Relaxed structures from a DFT study of these cases:
- a 2-atom Bi cluster on Si(100)-(2×1), with one H on each dimer atom
- a single Bi adatom on Si(100)-(2×1), with one H on each dimer atom
- a 3-atom Bi cluster on Si(100)-(2×1), with one H on each dimer atom
- a 4-atom Bi cluster on Si(100)-(2×1), with one H on each dimer atom
- a 5-atom Bi cluster on Si(100)-(2×1), with one H on each dimer atom
- a 6-atom Bi cluster on Si(100)-(2×1), with one H on each dimer atom

They can include metastable forms and reference structures, such as a clean host or a free molecule. Learned potentials proposed many of the starting structures, and made any amorphous part.

A slab (Bi3H24Si56, net moment 1 μB), relaxed in PBEsol with the first 32 atoms held:
83
Lattice="10.8715 0 0 0 10.8715 0 0 0 28.8" pbc="T T F"
H 0.804 0.807 2.006
H 6.238 0.805 2
H 1.911 1.913 2.006
H 7.349 1.916 2
H 3.522 3.525 2.006
H 8.956 3.523 2
H 4.629 4.631 2.006
H 10.066 4.633 2
H 0.802 6.241 2
H 6.24 6.243 2.006
H 7.347 7.349 2.006
H 1.913 7.351 2
H 3.52 8.959 2
H 8.958 8.961 2.006
H 4.631 10.069 2
H 10.064 10.067 2.006
Si -0.001 0.001 2.928
Si 5.434 0.001 2.928
Si 2.716 2.719 2.928
Si 8.152 2.719 2.928
Si -0.001 5.437 2.928
Si 5.434 5.437 2.928
Si 2.716 8.155 2.928
Si 8.152 8.155 2.928
Si 4.076 1.36 4.287
Si 9.511 1.36 4.287
Si 1.358 4.078 4.287
Si 6.793 4.078 4.287
Si 4.076 6.796 4.287
Si 9.511 6.796 4.287
Si 1.358 9.514 4.287
Si 6.793 9.514 4.287
Si 8.129 0.022 5.642
Si 5.46 2.691 5.64
Si 10.844 2.748 5.637
Si 8.176 5.415 5.641
Si 2.689 5.462 5.64
Si 0.018 8.132 5.641
Si 5.413 8.179 5.64
Si 2.746 10.847 5.637
Si 1.362 1.364 6.896
Si 4.075 4.076 6.904
Si 6.797 6.8 6.915
Si 9.507 9.51 6.92
Si 6.794 1.356 7.08
Si 9.509 4.081 7.079
Si 1.351 6.796 7.078
Si 4.081 9.513 7.078
Si 0.006 0.009 8.207
Si 2.715 2.719 8.219
Si 5.434 5.433 8.213
Si 8.149 8.156 8.251
Si 8.152 2.719 8.471
Si 10.864 5.439 8.483
Si 2.716 8.154 8.463
Si 5.438 10.869 8.484
Si 9.596 1.285 9.695
Si 3.997 1.437 9.708
Si 1.432 3.999 9.709
Si 6.714 4.153 9.702
Si 4.147 6.714 9.692
Si 9.43 6.865 9.741
Si 6.863 9.438 9.747
Si 1.289 9.599 9.691
Si 2.205 0.511 10.919
Si 0.509 2.205 10.92
Si 4.922 3.231 10.915
Si 3.227 4.927 10.912
Si 7.627 5.939 10.944
Si 5.927 7.634 10.935
Si 10.369 8.68 10.904
Si 8.684 10.365 10.918
H 2.577 0.128 12.327
H 0.128 2.575 12.329
H 5.298 2.859 12.324
H 2.856 5.309 12.321
H 7.986 5.504 12.342
H 5.466 7.99 12.327
H 10.827 8.349 12.327
H 8.388 10.827 12.351
Bi 7.807 7.997 14.133
Bi 10.583 8.544 14.856
Bi 8.747 10.681 14.886

A slab (Bi3H24Si56, net moment 1 μB), relaxed in rev-vdW-DF2 with the first 32 atoms held:
83
Lattice="10.8715 0 0 0 10.8715 0 0 0 28.8" pbc="T T F"
H 0.804 0.807 2.006
H 6.238 0.805 2
H 1.911 1.913 2.006
H 7.349 1.916 2
H 3.522 3.525 2.006
H 8.956 3.523 2
H 4.629 4.631 2.006
H 10.066 4.633 2
H 0.802 6.241 2
H 6.24 6.243 2.006
H 7.347 7.349 2.006
H 1.913 7.351 2
H 3.52 8.959 2
H 8.958 8.961 2.006
H 4.631 10.069 2
H 10.064 10.067 2.006
Si -0.001 0.001 2.928
Si 5.434 0.001 2.928
Si 2.716 2.719 2.928
Si 8.152 2.719 2.928
Si -0.001 5.437 2.928
Si 5.434 5.437 2.928
Si 2.716 8.155 2.928
Si 8.152 8.155 2.928
Si 4.076 1.36 4.287
Si 9.511 1.36 4.287
Si 1.358 4.078 4.287
Si 6.793 4.078 4.287
Si 4.076 6.796 4.287
Si 9.511 6.796 4.287
Si 1.358 9.514 4.287
Si 6.793 9.514 4.287
Si 8.129 0.022 5.655
Si 5.457 2.695 5.654
Si 10.847 2.745 5.652
Si 8.175 5.415 5.653
Si 2.693 5.459 5.655
Si 0.018 8.133 5.655
Si 5.414 8.177 5.653
Si 2.742 10.85 5.652
Si 1.362 1.365 6.929
Si 4.075 4.076 6.938
Si 6.794 6.796 6.939
Si 9.508 9.511 6.944
Si 6.793 1.359 7.103
Si 9.511 4.08 7.101
Si 1.354 6.795 7.102
Si 4.079 9.514 7.1
Si 0.005 0.008 8.249
Si 2.716 2.719 8.265
Si 5.435 5.434 8.259
Si 8.148 8.153 8.274
Si 5.434 0 8.516
Si 8.152 2.721 8.508
Si 10.867 5.437 8.517
Si 2.718 8.154 8.503
Si 9.592 1.287 9.748
Si 1.288 9.596 9.745
Si 3.998 1.435 9.766
Si 1.43 4 9.766
Si 6.718 4.154 9.761
Si 4.149 6.718 9.753
Si 9.431 6.867 9.778
Si 6.863 9.437 9.778
Si 2.21 0.503 10.994
Si 0.5 2.21 10.995
Si 4.93 3.225 10.991
Si 3.22 4.934 10.989
Si 7.64 5.939 11.009
Si 5.927 7.646 11
Si 10.373 8.67 10.973
Si 8.667 10.371 10.979
H 2.59 0.108 12.395
H 0.108 2.59 12.397
H 5.317 2.842 12.394
H 2.839 5.326 12.391
H 8.017 5.526 12.405
H 5.495 8.024 12.391
H 10.82 8.296 12.368
H 8.309 10.825 12.377
Bi 7.883 8.214 14.546
Bi 8.937 0.104 15.06
Bi 10.721 8.769 15.107

A slab (Bi3H24Si56, net moment 1 μB), relaxed in PBEsol with the first 32 atoms held:
83
Lattice="10.8715 0 0 0 10.8715 0 0 0 28.8" pbc="T T F"
H 0.804 0.807 2.006
H 6.238 0.805 2
H 1.911 1.913 2.006
H 7.349 1.916 2
H 3.522 3.525 2.006
H 8.956 3.523 2
H 4.629 4.631 2.006
H 10.066 4.633 2
H 0.802 6.241 2
H 6.24 6.243 2.006
H 7.347 7.349 2.006
H 1.913 7.351 2
H 3.52 8.959 2
H 8.958 8.961 2.006
H 4.631 10.069 2
H 10.064 10.067 2.006
Si -0.001 0.001 2.928
Si 5.434 0.001 2.928
Si 2.716 2.719 2.928
Si 8.152 2.719 2.928
Si -0.001 5.437 2.928
Si 5.434 5.437 2.928
Si 2.716 8.155 2.928
Si 8.152 8.155 2.928
Si 4.076 1.36 4.287
Si 9.511 1.36 4.287
Si 1.358 4.078 4.287
Si 6.793 4.078 4.287
Si 4.076 6.796 4.287
Si 9.511 6.796 4.287
Si 1.358 9.514 4.287
Si 6.793 9.514 4.287
Si 8.127 0.026 5.643
Si 5.459 2.694 5.643
Si 10.845 2.741 5.639
Si 8.174 5.412 5.639
Si 2.695 5.459 5.641
Si 0.02 8.133 5.641
Si 5.413 8.18 5.639
Si 2.742 10.851 5.639
Si 1.357 1.36 6.91
Si 4.077 4.076 6.916
Si 6.793 6.796 6.91
Si 9.509 9.516 6.916
Si 6.793 1.36 7.086
Si 9.496 4.063 7.073
Si 1.358 6.796 7.073
Si 4.091 9.529 7.074
Si 10.868 0.007 8.229
Si 2.719 2.713 8.229
Si 5.44 5.435 8.229
Si 8.146 8.157 8.229
Si 10.857 5.424 8.447
Si 2.729 8.168 8.447
Si 5.442 0.009 8.495
Si 8.145 2.711 8.495
Si 9.583 1.277 9.739
Si 4.003 1.443 9.738
Si 1.412 4.002 9.688
Si 6.711 4.15 9.739
Si 4.151 6.741 9.689
Si 9.436 6.851 9.689
Si 6.876 9.442 9.738
Si 1.303 9.589 9.688
Si 2.202 0.508 10.926
Si 0.514 2.212 10.926
Si 4.862 3.291 10.92
Si 3.174 4.979 10.885
Si 7.646 5.952 10.926
Si 5.941 7.64 10.926
Si 10.413 8.612 10.885
Si 8.725 10.3 10.92
H 2.57 0.129 12.339
H 0.145 2.591 12.339
H 2.803 5.351 12.295
H 8.025 5.584 12.339
H 5.562 8.008 12.339
H 10.784 8.241 12.295
H 5.137 3.016 12.38
H 8.449 10.575 12.38
Bi 5.728 0.295 12.866
Bi 7.86 2.427 12.864
Bi 6.793 1.365 15.289

A slab (Bi3H24Si56, net moment 1 μB), relaxed in rev-vdW-DF2 with the first 32 atoms held:
83
Lattice="10.8715 0 0 0 10.8715 0 0 0 28.8" pbc="T T F"
H 0.804 0.807 2.006
H 6.238 0.805 2
H 1.911 1.913 2.006
H 7.349 1.916 2
H 3.522 3.525 2.006
H 8.956 3.523 2
H 4.629 4.631 2.006
H 10.066 4.633 2
H 0.802 6.241 2
H 6.24 6.243 2.006
H 7.347 7.349 2.006
H 1.913 7.351 2
H 3.52 8.959 2
H 8.958 8.961 2.006
H 4.631 10.069 2
H 10.064 10.067 2.006
Si -0.001 0.001 2.928
Si 5.434 0.001 2.928
Si 2.716 2.719 2.928
Si 8.152 2.719 2.928
Si -0.001 5.437 2.928
Si 5.434 5.437 2.928
Si 2.716 8.155 2.928
Si 8.152 8.155 2.928
Si 4.076 1.36 4.287
Si 9.511 1.36 4.287
Si 1.358 4.078 4.287
Si 6.793 4.078 4.287
Si 4.076 6.796 4.287
Si 9.511 6.796 4.287
Si 1.358 9.514 4.287
Si 6.793 9.514 4.287
Si 8.129 0.025 5.656
Si 5.458 2.695 5.657
Si 10.846 2.739 5.652
Si 8.172 5.413 5.652
Si 2.697 5.457 5.653
Si 0.019 8.135 5.653
Si 5.415 8.179 5.652
Si 2.741 10.853 5.652
Si 1.358 1.36 6.937
Si 4.078 4.076 6.942
Si 6.794 6.796 6.938
Si 9.509 9.516 6.942
Si 6.794 1.36 7.109
Si 9.496 4.063 7.096
Si 1.358 6.796 7.093
Si 4.091 9.529 7.096
Si 10.868 0.007 8.266
Si 2.718 2.714 8.266
Si 5.44 5.435 8.266
Si 8.147 8.157 8.266
Si 5.443 0.009 8.532
Si 8.144 2.711 8.532
Si 10.857 5.424 8.48
Si 2.729 8.168 8.48
Si 1.412 4.005 9.737
Si 4.149 6.742 9.737
Si 9.439 6.85 9.737
Si 1.304 9.587 9.737
Si 9.585 1.277 9.787
Si 4.002 1.444 9.787
Si 6.71 4.152 9.787
Si 6.877 9.441 9.787
Si 2.206 0.501 10.99
Si 0.51 2.219 10.99
Si 4.864 3.289 10.988
Si 3.167 4.987 10.951
Si 7.652 5.948 10.99
Si 5.935 7.644 10.991
Si 10.42 8.605 10.951
Si 8.723 10.303 10.988
H 2.57 0.11 12.398
H 0.146 2.611 12.398
H 5.152 3.002 12.435
H 2.785 5.369 12.355
H 8.044 5.585 12.398
H 5.543 8.008 12.398
H 10.802 8.224 12.355
H 8.435 10.59 12.435
Bi 5.717 0.284 13.4
Bi 7.871 2.438 13.398
Bi 6.793 1.365 15.838

A slab (Bi4H24Si56), relaxed in r2SCAN+rVV10 with the first 32 atoms held:
84
Lattice="10.8715 0 0 0 10.8715 0 0 0 28.8" pbc="T T F"
H 0.804 0.807 2.006
H 6.238 0.805 2
H 1.911 1.913 2.006
H 7.349 1.916 2
H 3.522 3.525 2.006
H 8.956 3.523 2
H 4.629 4.631 2.006
H 10.066 4.633 2
H 0.802 6.241 2
H 6.24 6.243 2.006
H 7.347 7.349 2.006
H 1.913 7.351 2
H 3.52 8.959 2
H 8.958 8.961 2.006
H 4.631 10.069 2
H 10.064 10.067 2.006
Si -0.001 0.001 2.928
Si 5.434 0.001 2.928
Si 2.716 2.719 2.928
Si 8.152 2.719 2.928
Si -0.001 5.437 2.928
Si 5.434 5.437 2.928
Si 2.716 8.155 2.928
Si 8.152 8.155 2.928
Si 4.076 1.36 4.287
Si 9.511 1.36 4.287
Si 1.358 4.078 4.287
Si 6.793 4.078 4.287
Si 4.076 6.796 4.287
Si 9.511 6.796 4.287
Si 1.358 9.514 4.287
Si 6.793 9.514 4.287
Si 8.127 0.025 5.644
Si 5.458 2.694 5.644
Si 10.848 2.742 5.644
Si 8.175 5.415 5.644
Si 2.694 5.459 5.643
Si 0.021 8.132 5.643
Si 5.412 8.18 5.644
Si 2.742 10.85 5.644
Si 1.361 1.361 6.919
Si 4.075 4.075 6.917
Si 6.795 6.799 6.918
Si 9.508 9.514 6.917
Si 6.793 1.359 7.087
Si 9.51 4.076 7.083
Si 1.357 6.795 7.081
Si 4.08 9.518 7.085
Si 10.869 0.001 8.227
Si 2.72 2.717 8.24
Si 5.434 5.436 8.227
Si 8.151 8.158 8.239
Si 5.437 0.004 8.495
Si 8.152 2.717 8.486
Si 10.869 5.434 8.482
Si 2.718 8.156 8.474
Si 9.591 1.282 9.724
Si 4.002 1.437 9.742
Si 1.43 4 9.724
Si 6.716 4.157 9.722
Si 4.15 6.722 9.712
Si 9.435 6.869 9.724
Si 6.871 9.44 9.741
Si 1.284 9.588 9.711
Si 2.203 0.501 10.939
Si 0.507 2.21 10.945
Si 4.918 3.249 10.941
Si 3.213 4.944 10.937
Si 7.645 5.944 10.943
Si 5.937 7.64 10.937
Si 10.378 8.652 10.937
Si 8.682 10.355 10.943
H 2.561 0.103 12.332
H 0.13 2.584 12.341
H 5.295 2.916 12.349
H 2.84 5.321 12.334
H 8.02 5.569 12.339
H 5.543 7.999 12.333
H 10.758 8.279 12.334
H 8.344 10.73 12.351
Bi 6.034 0.638 14.106
Bi 3.247 8.886 15.182
Bi 6.171 8.855 15.343
Bi 3.406 0.935 15.37

A slab (Bi4H24Si56), relaxed in r2SCAN+rVV10 with the first 32 atoms held:
84
Lattice="10.8715 0 0 0 10.8715 0 0 0 28.8" pbc="T T F"
H 0.804 0.807 2.006
H 6.238 0.805 2
H 1.911 1.913 2.006
H 7.349 1.916 2
H 3.522 3.525 2.006
H 8.956 3.523 2
H 4.629 4.631 2.006
H 10.066 4.633 2
H 0.802 6.241 2
H 6.24 6.243 2.006
H 7.347 7.349 2.006
H 1.913 7.351 2
H 3.52 8.959 2
H 8.958 8.961 2.006
H 4.631 10.069 2
H 10.064 10.067 2.006
Si -0.001 0.001 2.928
Si 5.434 0.001 2.928
Si 2.716 2.719 2.928
Si 8.152 2.719 2.928
Si -0.001 5.437 2.928
Si 5.434 5.437 2.928
Si 2.716 8.155 2.928
Si 8.152 8.155 2.928
Si 4.076 1.36 4.287
Si 9.511 1.36 4.287
Si 1.358 4.078 4.287
Si 6.793 4.078 4.287
Si 4.076 6.796 4.287
Si 9.511 6.796 4.287
Si 1.358 9.514 4.287
Si 6.793 9.514 4.287
Si 8.128 0.025 5.643
Si 5.458 2.695 5.643
Si 10.847 2.742 5.645
Si 8.175 5.414 5.645
Si 2.693 5.46 5.643
Si 0.021 8.132 5.642
Si 5.412 8.178 5.645
Si 2.74 10.85 5.644
Si 1.359 1.361 6.92
Si 4.075 4.076 6.915
Si 6.794 6.797 6.92
Si 9.51 9.513 6.915
Si 6.793 1.36 7.084
Si 9.511 4.077 7.086
Si 1.357 6.795 7.082
Si 4.077 9.516 7.085
Si 10.868 0 8.229
Si 2.719 2.72 8.236
Si 5.433 5.434 8.229
Si 8.154 8.157 8.236
Si 5.436 0.003 8.489
Si 8.151 2.718 8.486
Si -0.001 5.437 8.485
Si 2.716 8.154 8.479
Si 9.588 1.282 9.724
Si 4.002 1.438 9.731
Si 1.434 4.003 9.727
Si 6.715 4.154 9.725
Si 4.15 6.718 9.717
Si 9.436 6.872 9.728
Si 6.872 9.44 9.73
Si 1.28 9.588 9.717
Si 2.204 0.507 10.93
Si 0.505 2.212 10.942
Si 4.924 3.234 10.948
Si 3.22 4.937 10.947
Si 7.644 5.943 10.943
Si 5.94 7.643 10.93
Si 10.371 8.658 10.946
Si 8.668 10.362 10.947
H 2.57 0.122 12.326
H 0.131 2.582 12.34
H 5.303 2.87 12.349
H 2.846 5.319 12.342
H 8.015 5.57 12.341
H 5.553 8.01 12.324
H 10.754 8.284 12.342
H 8.306 10.742 12.347
Bi 5.922 0.451 14.426
Bi 3.124 8.513 14.838
Bi 3.153 0.522 15.382
Bi 6.001 8.562 15.405

A slab (Bi4H24Si56), relaxed in r2SCAN+rVV10 with the first 32 atoms held:
84
Lattice="10.8715 0 0 0 10.8715 0 0 0 28.8" pbc="T T F"
H 0.804 0.807 2.006
H 6.238 0.805 2
H 1.911 1.913 2.006
H 7.349 1.916 2
H 3.522 3.525 2.006
H 8.956 3.523 2
H 4.629 4.631 2.006
H 10.066 4.633 2
H 0.802 6.241 2
H 6.24 6.243 2.006
H 7.347 7.349 2.006
H 1.913 7.351 2
H 3.52 8.959 2
H 8.958 8.961 2.006
H 4.631 10.069 2
H 10.064 10.067 2.006
Si -0.001 0.001 2.928
Si 5.434 0.001 2.928
Si 2.716 2.719 2.928
Si 8.152 2.719 2.928
Si -0.001 5.437 2.928
Si 5.434 5.437 2.928
Si 2.716 8.155 2.928
Si 8.152 8.155 2.928
Si 4.076 1.36 4.287
Si 9.511 1.36 4.287
Si 1.358 4.078 4.287
Si 6.793 4.078 4.287
Si 4.076 6.796 4.287
Si 9.511 6.796 4.287
Si 1.358 9.514 4.287
Si 6.793 9.514 4.287
Si 8.128 0.023 5.642
Si 5.456 2.695 5.642
Si 10.848 2.741 5.644
Si 8.174 5.415 5.644
Si 2.695 5.462 5.642
Si 0.023 8.133 5.642
Si 5.411 8.178 5.647
Si 2.74 10.849 5.647
Si 1.359 1.359 6.922
Si 4.076 4.078 6.915
Si 6.793 6.797 6.922
Si 9.511 9.514 6.915
Si 6.784 1.351 7.08
Si 9.511 4.078 7.081
Si 1.368 6.806 7.08
Si 4.076 9.514 7.091
Si 2.721 2.721 8.234
Si 5.431 5.435 8.235
Si 8.154 8.159 8.235
Si 10.869 10.869 8.235
Si 8.143 2.709 8.467
Si 0.008 5.447 8.467
Si 2.721 8.159 8.5
Si 5.43 10.868 8.5
Si 9.572 1.284 9.711
Si 3.994 1.438 9.74
Si 1.434 4.018 9.71
Si 6.718 4.138 9.711
Si 4.158 6.719 9.741
Si 9.451 6.872 9.711
Si 6.871 9.432 9.74
Si 1.281 9.596 9.741
Si 2.165 0.554 10.935
Si 0.471 2.248 10.915
Si 4.931 3.228 10.949
Si 3.222 4.928 10.949
Si 7.681 5.909 10.915
Si 5.988 7.603 10.935
Si 10.361 8.66 10.949
Si 8.661 10.369 10.949
H 0.099 2.621 12.312
H 5.314 2.86 12.347
H 2.838 5.295 12.347
H 8.054 5.537 12.312
H 10.729 8.276 12.347
H 8.293 10.753 12.347
H 2.474 0.247 12.359
H 5.68 7.912 12.359
Bi 3.015 8.453 13.794
Bi 5.123 10.562 13.815
Bi 5.113 8.442 15.905
Bi 2.997 10.558 15.899

A slab (Bi4H24Si56), relaxed in r2SCAN+rVV10 with the first 32 atoms held:
84
Lattice="10.8715 0 0 0 10.8715 0 0 0 28.8" pbc="T T F"
H 0.804 0.807 2.006
H 6.238 0.805 2
H 1.911 1.913 2.006
H 7.349 1.916 2
H 3.522 3.525 2.006
H 8.956 3.523 2
H 4.629 4.631 2.006
H 10.066 4.633 2
H 0.802 6.241 2
H 6.24 6.243 2.006
H 7.347 7.349 2.006
H 1.913 7.351 2
H 3.52 8.959 2
H 8.958 8.961 2.006
H 4.631 10.069 2
H 10.064 10.067 2.006
Si -0.001 0.001 2.928
Si 5.434 0.001 2.928
Si 2.716 2.719 2.928
Si 8.152 2.719 2.928
Si -0.001 5.437 2.928
Si 5.434 5.437 2.928
Si 2.716 8.155 2.928
Si 8.152 8.155 2.928
Si 4.076 1.36 4.287
Si 9.511 1.36 4.287
Si 1.358 4.078 4.287
Si 6.793 4.078 4.287
Si 4.076 6.796 4.287
Si 9.511 6.796 4.287
Si 1.358 9.514 4.287
Si 6.793 9.514 4.287
Si 8.13 0.026 5.642
Si 5.46 2.697 5.642
Si 10.846 2.742 5.646
Si 8.175 5.413 5.646
Si 2.693 5.459 5.642
Si 0.021 8.131 5.642
Si 5.413 8.176 5.645
Si 2.738 10.851 5.644
Si 1.356 1.36 6.922
Si 4.077 4.078 6.915
Si 6.794 6.794 6.922
Si 9.512 9.514 6.915
Si 6.803 1.37 7.082
Si 9.51 4.077 7.091
Si 1.349 6.788 7.08
Si 4.075 9.514 7.081
Si 10.866 0 8.237
Si 2.719 2.722 8.231
Si 5.434 5.433 8.238
Si 8.156 8.156 8.232
Si 5.444 0.01 8.467
Si 8.156 2.723 8.502
Si 10.866 5.433 8.495
Si 2.708 8.146 8.468
Si 9.593 1.283 9.744
Si 4.014 1.436 9.71
Si 1.435 3.996 9.732
Si 6.717 4.16 9.746
Si 4.136 6.72 9.713
Si 9.429 6.872 9.736
Si 6.87 9.452 9.71
Si 1.282 9.575 9.713
Si 2.243 0.476 10.916
Si 0.551 2.173 10.933
Si 4.92 3.225 10.949
Si 3.221 4.933 10.948
Si 7.605 5.99 10.939
Si 5.908 7.682 10.917
Si 10.367 8.659 10.948
Si 8.658 10.358 10.949
H 2.617 0.105 12.314
H 5.281 2.839 12.348
H 2.846 5.314 12.344
H 5.536 8.058 12.314
H 10.748 8.286 12.345
H 8.271 10.72 12.347
H 0.248 2.496 12.354
H 7.926 5.686 12.361
Bi 8.368 2.922 13.701
Bi 10.475 5.014 13.974
Bi 10.448 2.675 15.816
Bi 8.332 4.779 16.028

A slab (Bi4H24Si56), relaxed in PBEsol with the first 32 atoms held:
84
Lattice="10.8715 0 0 0 10.8715 0 0 0 28.8" pbc="T T F"
H 0.804 0.807 2.006
H 6.238 0.805 2
H 1.911 1.913 2.006
H 7.349 1.916 2
H 3.522 3.525 2.006
H 8.956 3.523 2
H 4.629 4.631 2.006
H 10.066 4.633 2
H 0.802 6.241 2
H 6.24 6.243 2.006
H 7.347 7.349 2.006
H 1.913 7.351 2
H 3.52 8.959 2
H 8.958 8.961 2.006
H 4.631 10.069 2
H 10.064 10.067 2.006
Si -0.001 0.001 2.928
Si 5.434 0.001 2.928
Si 2.716 2.719 2.928
Si 8.152 2.719 2.928
Si -0.001 5.437 2.928
Si 5.434 5.437 2.928
Si 2.716 8.155 2.928
Si 8.152 8.155 2.928
Si 4.076 1.36 4.287
Si 9.511 1.36 4.287
Si 1.358 4.078 4.287
Si 6.793 4.078 4.287
Si 4.076 6.796 4.287
Si 9.511 6.796 4.287
Si 1.358 9.514 4.287
Si 6.793 9.514 4.287
Si 8.124 0.025 5.639
Si 5.458 2.691 5.64
Si 10.851 2.742 5.64
Si 8.177 5.414 5.64
Si 2.694 5.457 5.64
Si 0.021 8.131 5.639
Si 5.41 8.184 5.639
Si 2.742 10.85 5.642
Si 1.364 1.362 6.917
Si 4.072 4.067 6.912
Si 6.796 6.805 6.907
Si 9.506 9.513 6.908
Si 6.784 1.351 7.081
Si 9.513 4.076 7.073
Si 1.361 6.797 7.073
Si 4.08 9.521 7.082
Si 10.865 0.002 8.216
Si 2.728 2.706 8.248
Si 5.432 5.441 8.205
Si 8.147 8.162 8.234
Si 5.431 0.001 8.502
Si 8.151 2.711 8.459
Si 0.003 5.436 8.464
Si 2.72 8.159 8.466
Si 9.582 1.285 9.703
Si 1.432 4.007 9.708
Si 6.722 4.156 9.677
Si 4.152 6.722 9.695
Si 9.444 6.87 9.701
Si 6.868 9.44 9.745
Si 1.281 9.59 9.694
Si 4.004 1.426 9.772
Si 2.166 0.51 10.936
Si 0.491 2.224 10.916
Si 4.933 3.268 10.914
Si 3.22 4.944 10.915
Si 7.66 5.925 10.901
Si 5.959 7.608 10.912
Si 10.376 8.655 10.914
Si 8.685 10.356 10.927
H 0.11 2.595 12.324
H 5.342 2.986 12.344
H 2.861 5.324 12.327
H 8.02 5.54 12.312
H 5.574 7.903 12.35
H 10.756 8.282 12.321
H 8.326 10.73 12.347
H 2.43 0.103 12.367
Bi 5.335 10.868 12.886
Bi 4.395 8.806 14.712
Bi 4.419 1.943 14.877
Bi 2.473 10.795 15.63

A slab (Bi4H24Si56), relaxed in rev-vdW-DF2 with the first 32 atoms held:
84
Lattice="10.8715 0 0 0 10.8715 0 0 0 28.8" pbc="T T F"
H 0.804 0.807 2.006
H 6.238 0.805 2
H 1.911 1.913 2.006
H 7.349 1.916 2
H 3.522 3.525 2.006
H 8.956 3.523 2
H 4.629 4.631 2.006
H 10.066 4.633 2
H 0.802 6.241 2
H 6.24 6.243 2.006
H 7.347 7.349 2.006
H 1.913 7.351 2
H 3.52 8.959 2
H 8.958 8.961 2.006
H 4.631 10.069 2
H 10.064 10.067 2.006
Si -0.001 0.001 2.928
Si 5.434 0.001 2.928
Si 2.716 2.719 2.928
Si 8.152 2.719 2.928
Si -0.001 5.437 2.928
Si 5.434 5.437 2.928
Si 2.716 8.155 2.928
Si 8.152 8.155 2.928
Si 4.076 1.36 4.287
Si 9.511 1.36 4.287
Si 1.358 4.078 4.287
Si 6.793 4.078 4.287
Si 4.076 6.796 4.287
Si 9.511 6.796 4.287
Si 1.358 9.514 4.287
Si 6.793 9.514 4.287
Si 8.128 0.024 5.653
Si 5.457 2.695 5.654
Si 10.849 2.741 5.654
Si 8.175 5.415 5.654
Si 2.694 5.459 5.653
Si 0.02 8.132 5.653
Si 5.413 8.179 5.654
Si 2.741 10.851 5.654
Si 1.361 1.362 6.94
Si 4.075 4.076 6.937
Si 6.795 6.8 6.939
Si 9.509 9.513 6.937
Si 6.793 1.359 7.102
Si 9.511 4.077 7.1
Si 1.357 6.795 7.098
Si 4.08 9.519 7.101
Si 10.869 0.001 8.257
Si 2.72 2.719 8.27
Si 5.434 5.437 8.256
Si 8.152 8.158 8.269
Si 5.437 0.004 8.519
Si 8.151 2.717 8.51
Si 10.87 5.435 8.507
Si 2.719 8.157 8.5
Si 4.15 6.725 9.75
Si 1.286 9.588 9.748
Si 9.589 1.285 9.759
Si 4.004 1.437 9.777
Si 1.429 4.004 9.764
Si 6.718 4.156 9.757
Si 9.438 6.867 9.762
Si 6.87 9.442 9.776
Si 2.206 0.501 10.984
Si 0.503 2.213 10.992
Si 4.921 3.248 10.987
Si 3.211 4.95 10.987
Si 7.649 5.939 10.99
Si 5.938 7.642 10.983
Si 10.381 8.65 10.985
Si 8.679 10.359 10.989
H 2.575 0.101 12.385
H 0.114 2.589 12.396
H 5.309 2.901 12.399
H 2.838 5.34 12.392
H 8.024 5.549 12.394
H 5.546 8.009 12.388
H 10.772 8.274 12.389
H 8.327 10.745 12.401
Bi 5.923 0.542 14.122
Bi 3.127 8.812 15.202
Bi 6.062 8.763 15.408
Bi 3.314 0.87 15.458

A slab (Bi4H24Si56), relaxed in PBEsol with the first 32 atoms held:
84
Lattice="10.8715 0 0 0 10.8715 0 0 0 28.8" pbc="T T F"
H 0.804 0.807 2.006
H 6.238 0.805 2
H 1.911 1.913 2.006
H 7.349 1.916 2
H 3.522 3.525 2.006
H 8.956 3.523 2
H 4.629 4.631 2.006
H 10.066 4.633 2
H 0.802 6.241 2
H 6.24 6.243 2.006
H 7.347 7.349 2.006
H 1.913 7.351 2
H 3.52 8.959 2
H 8.958 8.961 2.006
H 4.631 10.069 2
H 10.064 10.067 2.006
Si -0.001 0.001 2.928
Si 5.434 0.001 2.928
Si 2.716 2.719 2.928
Si 8.152 2.719 2.928
Si -0.001 5.437 2.928
Si 5.434 5.437 2.928
Si 2.716 8.155 2.928
Si 8.152 8.155 2.928
Si 4.076 1.36 4.287
Si 9.511 1.36 4.287
Si 1.358 4.078 4.287
Si 6.793 4.078 4.287
Si 4.076 6.796 4.287
Si 9.511 6.796 4.287
Si 1.358 9.514 4.287
Si 6.793 9.514 4.287
Si 8.127 0.024 5.638
Si 5.457 2.694 5.639
Si 10.847 2.742 5.641
Si 8.175 5.414 5.641
Si 2.694 5.463 5.638
Si 0.024 8.132 5.638
Si 5.41 8.179 5.642
Si 2.741 10.848 5.642
Si 1.358 1.359 6.914
Si 4.075 4.078 6.908
Si 6.793 6.796 6.915
Si 9.511 9.514 6.907
Si 6.785 1.352 7.074
Si 9.511 4.078 7.077
Si 1.366 6.804 7.074
Si 4.075 9.514 7.083
Si 2.721 2.72 8.226
Si 5.43 5.436 8.226
Si 8.153 8.159 8.226
Si 10.869 10.868 8.226
Si 8.143 2.71 8.46
Si 0.007 5.446 8.46
Si 2.72 8.159 8.486
Si 5.431 10.869 8.485
Si 9.574 1.284 9.698
Si 3.995 1.435 9.723
Si 1.433 4.015 9.698
Si 6.717 4.14 9.698
Si 4.156 6.721 9.724
Si 9.448 6.872 9.698
Si 6.869 9.433 9.723
Si 1.282 9.594 9.724
Si 2.172 0.546 10.919
Si 0.484 2.234 10.894
Si 4.925 3.231 10.926
Si 3.225 4.925 10.926
Si 7.667 5.922 10.894
Si 5.979 7.61 10.919
Si 10.358 8.664 10.926
Si 8.664 10.364 10.926
H 0.113 2.604 12.305
H 5.302 2.854 12.336
H 2.848 5.301 12.337
H 8.037 5.551 12.305
H 10.734 8.286 12.336
H 8.287 10.741 12.336
H 2.496 0.223 12.352
H 5.656 7.934 12.352
Bi 3.014 8.453 13.762
Bi 5.12 10.559 13.784
Bi 5.109 8.443 15.875
Bi 2.999 10.553 15.87
